Relaxed crystal structures

Ho6TaO12 (R-3), relaxed in r2SCAN:
{"group": "R-3", "cell": {"a": 9.731, "c": 9.236}, "sites": [["Ho", "18f", 0.0505, 0.2605, 0.6493], ["Ta", "3a", 0, 0, 0], ["O", "18f", 0.0398, 0.2245, 0.399], ["O", "18f", 0.0393, 0.1926, 0.8886]]}

Ag6CrCl12 (R-3), relaxed in r2SCAN:
{"group": "R-3", "cell": {"a": 11.193, "c": 12.271}, "sites": [["Ag", "18f", 0.0234, 0.2623, 0.6446], ["Cr", "3a", 0, 0, 0], ["Cl", "18f", 0.0119, 0.1911, 0.3738], ["Cl", "18f", 0.0004, 0.1706, 0.8879]]}

Ag6(PF6)F6 (R-3), relaxed in r2SCAN:
{"group": "R-3", "cell": {"a": 10.154, "c": 9.779}, "sites": [["Ag", "18f", 0.0346, 0.2412, 0.6435], ["P", "3a", 0, 0, 0], ["F", "18f", 0.0176, 0.2323, 0.3931], ["F", "18f", 0.0578, 0.1493, 0.9045]]}

Ag6InF12 (R-3), relaxed in r2SCAN:
{"group": "R-3", "cell": {"a": 10.171, "c": 9.446}, "sites": [["Ag", "18f", 0.0417, 0.2526, 0.6503], ["In", "3a", 0, 0, 0], ["F", "18f", 0.014, 0.2284, 0.398], ["F", "18f", 0.0383, 0.1881, 0.8816]]}

LiAg6F12 (R-3), relaxed in r2SCAN:
{"group": "R-3", "cell": {"a": 9.882, "c": 9.372}, "sites": [["Li", "3a", 0, 0, 0], ["Ag", "18f", 0.0486, 0.2703, 0.6688], ["F", "18f", 0.0098, 0.8319, 0.1203], ["F", "18f", 0.0096, 0.2147, 0.3868]]}

Sm6WO12 (R-3), relaxed in r2SCAN:
{"group": "R-3", "cell": {"a": 9.996, "c": 9.58}, "sites": [["Sm", "18f", 0.045, 0.2564, 0.6446], ["W", "3a", 0, 0, 0], ["O", "18f", 0.0355, 0.2249, 0.4022], ["O", "18f", 0.0396, 0.1799, 0.8905]]}
